Relaxed crystal structures

W4B (Pmmm), relaxed in r2SCAN:
{"group": "Pmmm", "cell": {"a": 3.145, "b": 3.141, "c": 14.351}, "sites": [["W", "1a", 0, 0, 0], ["W", "1g", 0, 0.5, 0.5], ["W", "2q", 0, 0, 0.2198], ["W", "2t", 0.5, 0.5, 0.1113], ["W", "2t", 0.5, 0.5, 0.3395], ["B", "2q", 0, 0, 0.3851]]}

W4B (Cmcm), relaxed in r2SCAN:
{"group": "Cmcm", "cell": {"a": 3.173, "b": 27.41, "c": 3.151}, "sites": [["B", "4c", 0, 0.4814, 0.25], ["W", "4c", 0, 0.0449, 0.25], ["W", "4c", 0, 0.3927, 0.25], ["W", "4c", 0, 0.163, 0.25], ["W", "4c", 0, 0.2786, 0.25]]}

W4B (Cmcm), relaxed in r2SCAN:
{"group": "Cmcm", "cell": {"a": 3.152, "b": 9.719, "c": 9.089}, "sites": [["W", "4a", 0, 0, 0], ["W", "8f", 0, 0.3031, 0.1045], ["W", "4c", 0, 0.5948, 0.25], ["B", "4c", 0, 0.9201, 0.25]]}

W4B (C2/m), relaxed in r2SCAN:
{"group": "C2/m", "cell": {"a": 7.75, "b": 4.587, "c": 7.917, "beta": 98.52}, "sites": [["B", "4g", 0, 0.1948, 0], ["W", "4i", 0.274, 0, 0.0948], ["W", "4i", 0.6234, 0, 0.2299], ["W", "4i", 0.9736, 0, 0.3085], ["W", "4i", 0.3234, 0, 0.4424]]}

W4B (P-4m2), relaxed in r2SCAN:
{"group": "P-4m2", "cell": {"a": 3.157, "c": 109.837}, "sites": [["W", "2g", 0, 0.5, 0.0081], ["W", "2f", 0.5, 0.5, 0.0301], ["W", "2e", 0, 0, 0.0463], ["W", "2g", 0, 0.5, 0.0683], ["W", "2g", 0, 0.5, 0.9155], ["W", "2e", 0, 0, 0.1065], ["W", "2f", 0.5, 0.5, 0.1227], ["W", "2g", 0, 0.5, 0.8551], ["B", "2g", 0, 0.5, 0.9857], ["B", "2e", 0, 0, 0.0239], ["B", "2f", 0.5, 0.5, 0.0525], ["B", "2g", 0, 0.5, 0.9379], ["B", "2g", 0, 0.5, 0.0907], ["B", "2f", 0.5, 0.5, 0.1003], ["B", "2e", 0, 0, 0.1289], ["B", "2g", 0, 0.5, 0.1383], ["W", "2g", 0, 0.5, 0.1605], ["W", "2g", 0, 0.5, 0.8255], ["W", "2g", 0, 0.5, 0.189], ["W", "2g", 0, 0.5, 0.7966], ["W", "2g", 0, 0.5, 0.2179], ["W", "2g", 0, 0.5, 0.7676], ["W", "2g", 0, 0.5, 0.2469], ["W", "2g", 0, 0.5, 0.7387], ["W", "2g", 0, 0.5, 0.2758], ["W", "2g", 0, 0.5, 0.7098], ["W", "2g", 0, 0.5, 0.3047], ["W", "2g", 0, 0.5, 0.6808], ["W", "2g", 0, 0.5, 0.3336], ["W", "2g", 0, 0.5, 0.6519], ["W", "2g", 0, 0.5, 0.3626], ["W", "2g", 0, 0.5, 0.623], ["W", "2g", 0, 0.5, 0.3915], ["W", "2g", 0, 0.5, 0.594], ["W", "2g", 0, 0.5, 0.4204], ["W", "2g", 0, 0.5, 0.5651], ["W", "2g", 0, 0.5, 0.4494], ["W", "2g", 0, 0.5, 0.5362], ["W", "2g", 0, 0.5, 0.4783], ["W", "2g", 0, 0.5, 0.5072]]}

W4B (I-4m2), relaxed in r2SCAN:
{"group": "I-4m2", "cell": {"a": 3.158, "c": 54.9}, "sites": [["W", "4f", 0, 0.5, 0.0162], ["B", "4f", 0, 0.5, 0.9714], ["B", "4e", 0, 0, 0.0475], ["W", "4e", 0, 0, 0.4393], ["W", "4e", 0, 0, 0.0918], ["W", "4e", 0, 0, 0.3803], ["W", "4e", 0, 0, 0.1487], ["W", "4e", 0, 0, 0.3224], ["W", "4e", 0, 0, 0.2066], ["W", "4e", 0, 0, 0.2645]]}

W4B (Imm2), relaxed in r2SCAN:
{"group": "Imm2", "cell": {"a": 3.151, "b": 6.27, "c": 21.034}, "sites": [["B", "2a", 0, 0, 0.9758], ["B", "4d", 0, 0.2526, 0.0237], ["W", "4d", 0, 0.2453, 0.4422], ["W", "2a", 0, 0, 0.5578], ["W", "2b", 0, 0.5, 0.5593], ["W", "4d", 0, 0.2512, 0.1388], ["W", "2a", 0, 0, 0.7132], ["W", "2b", 0, 0.5, 0.7123], ["W", "2a", 0, 0, 0.8627], ["W", "2b", 0, 0.5, 0.8628], ["W", "4d", 0, 0.25, 0.2885]]}

W4B (Pmmn), relaxed in r2SCAN:
{"group": "Pmmn", "origin": 2, "cell": {"a": 3.159, "b": 3.156, "c": 54.904}, "sites": [["W", "2a", 0.25, 0.25, 0.0144], ["W", "2a", 0.25, 0.25, 0.0723], ["W", "2a", 0.25, 0.25, 0.1302], ["W", "2a", 0.25, 0.25, 0.1881], ["W", "2a", 0.25, 0.25, 0.246], ["W", "2a", 0.25, 0.25, 0.3039], ["W", "2a", 0.25, 0.25, 0.363], ["W", "2a", 0.25, 0.25, 0.4838], ["W", "2a", 0.25, 0.25, 0.6682], ["W", "2a", 0.25, 0.25, 0.7251], ["W", "2a", 0.25, 0.25, 0.783], ["W", "2a", 0.25, 0.25, 0.8409], ["W", "2a", 0.25, 0.25, 0.8987], ["W", "2a", 0.25, 0.25, 0.9566], ["W", "2b", 0.25, 0.75, 0.4075], ["W", "2b", 0.25, 0.75, 0.5603], ["B", "2a", 0.25, 0.25, 0.5287], ["B", "2a", 0.25, 0.25, 0.6239], ["B", "2b", 0.25, 0.75, 0.4522], ["B", "2b", 0.25, 0.75, 0.605]]}
